Relaxed structures from a DFT study of the reaction CH3(g) + H* → CH4(g) (abstraction by a radical) at a surface P atom on H-covered GaP(001)-2×2

They can include metastable forms and reference structures, such as a clean host or a free molecule. Learned potentials proposed many of the starting structures, and made any amorphous part.

A slab (Ga24H16P32), relaxed in r2SCAN+rVV10 with the first 28 atoms held:
72
Lattice="10.8736 0 0 0 10.8736 0 0 0 25" pbc="T T F"
H 0.59 0.59 6
H 6.027 0.59 6
H 2.128 2.128 6
H 7.565 2.128 6
H 4.846 4.846 6
H 10.283 4.846 6
H 0.59 6.027 6
H 6.027 6.027 6
H 2.128 7.565 6
H 7.565 7.565 6
H 4.846 10.283 6
H 10.283 10.283 6
P 1.359 1.359 6.929
P 6.796 1.359 6.929
P 4.078 4.078 6.929
P 9.514 4.078 6.929
P 1.359 6.796 6.929
P 6.796 6.796 6.929
P 4.078 9.514 6.929
P 9.514 9.514 6.929
Ga 2.718 0 8.288
Ga 8.155 0 8.288
Ga 0 2.718 8.288
Ga 5.437 2.718 8.288
Ga 2.718 5.437 8.288
Ga 8.155 5.437 8.288
Ga 0 8.155 8.288
Ga 5.437 8.155 8.288
P 9.466 1.433 9.65
P 6.869 4.029 9.641
P 1.351 4.113 9.643
P 4.029 6.87 9.65
P 1.431 9.466 9.64
P 6.789 9.548 9.643
P 4.114 1.35 9.652
P 9.55 6.787 9.652
Ga 0.031 0.024 10.841
Ga 5.468 5.462 10.839
Ga 2.771 2.778 10.896
Ga 8.208 8.214 10.898
Ga 5.475 0.022 11.127
Ga 0.038 5.459 11.127
Ga 8.207 2.785 11.166
Ga 2.769 8.222 11.165
P 1.392 1.39 12.137
P 6.829 6.827 12.139
P 4.13 4.129 12.171
P 9.566 9.566 12.174
P 6.836 1.398 12.574
P 9.564 4.126 12.604
P 1.4 6.836 12.574
P 4.127 9.561 12.603
Ga 2.69 0.26 13.723
Ga 0.109 2.536 13.723
Ga 5.269 2.821 13.729
Ga 2.973 5.421 13.729
Ga 8.126 5.697 13.722
Ga 5.547 7.973 13.723
Ga 10.707 8.257 13.731
Ga 8.41 10.86 13.732
P 2.034 3.485 14.837
P 7.472 8.922 14.839
P 6.206 4.752 14.851
P 0.769 10.189 14.851
P 3.603 1.915 15.146
P 9.04 7.35 15.149
P 10.073 0.888 15.161
P 4.636 6.325 15.16
H 1.692 3.815 16.17
H 6.546 4.426 16.185
H 7.124 9.251 16.17
H 1.11 9.862 16.184

A slab (Ga24H15P32, net moment 1 μB), relaxed in r2SCAN+rVV10 with the first 28 atoms held:
71
Lattice="10.8736 0 0 0 10.8736 0 0 0 25" pbc="T T F"
H 0.59 0.59 6
H 6.027 0.59 6
H 2.128 2.128 6
H 7.565 2.128 6
H 4.846 4.846 6
H 10.283 4.846 6
H 0.59 6.027 6
H 6.027 6.027 6
H 2.128 7.565 6
H 7.565 7.565 6
H 4.846 10.283 6
H 10.283 10.283 6
P 1.359 1.359 6.929
P 6.796 1.359 6.929
P 4.078 4.078 6.929
P 9.514 4.078 6.929
P 1.359 6.796 6.929
P 6.796 6.796 6.929
P 4.078 9.514 6.929
P 9.514 9.514 6.929
Ga 2.718 0 8.288
Ga 8.155 0 8.288
Ga 0 2.718 8.288
Ga 5.437 2.718 8.288
Ga 2.718 5.437 8.288
Ga 8.155 5.437 8.288
Ga 0 8.155 8.288
Ga 5.437 8.155 8.288
P 4.115 1.347 9.648
P 6.866 4.032 9.645
P 1.349 4.113 9.64
P 9.552 6.786 9.647
P 1.433 9.465 9.642
P 6.787 9.55 9.64
P 9.461 1.437 9.651
P 4.029 6.869 9.653
Ga 0.03 0.025 10.836
Ga 2.77 2.775 10.89
Ga 5.468 5.463 10.852
Ga 8.21 8.215 10.89
Ga 5.476 0.025 11.126
Ga 0.032 5.456 11.126
Ga 8.202 2.787 11.172
Ga 2.771 8.219 11.168
P 1.39 1.391 12.131
P 6.84 6.832 12.135
P 4.124 4.118 12.168
P 9.565 9.567 12.166
P 6.829 1.4 12.581
P 9.559 4.13 12.609
P 1.393 6.833 12.574
P 4.127 9.565 12.604
Ga 2.685 0.262 13.718
Ga 0.101 2.534 13.715
Ga 2.939 5.388 13.723
Ga 8.119 5.695 13.747
Ga 5.581 8.007 13.716
Ga 10.705 8.26 13.725
Ga 8.413 10.866 13.724
Ga 5.271 2.827 13.753
P 2.022 3.468 14.845
P 6.216 4.74 14.85
P 7.488 8.934 14.847
P 0.769 10.189 14.843
P 3.594 1.905 15.148
P 4.695 6.265 15.058
P 9.049 7.359 15.149
P 10.073 0.888 15.154
H 1.681 3.806 16.174
H 7.136 9.259 16.177
H 1.107 9.865 16.178
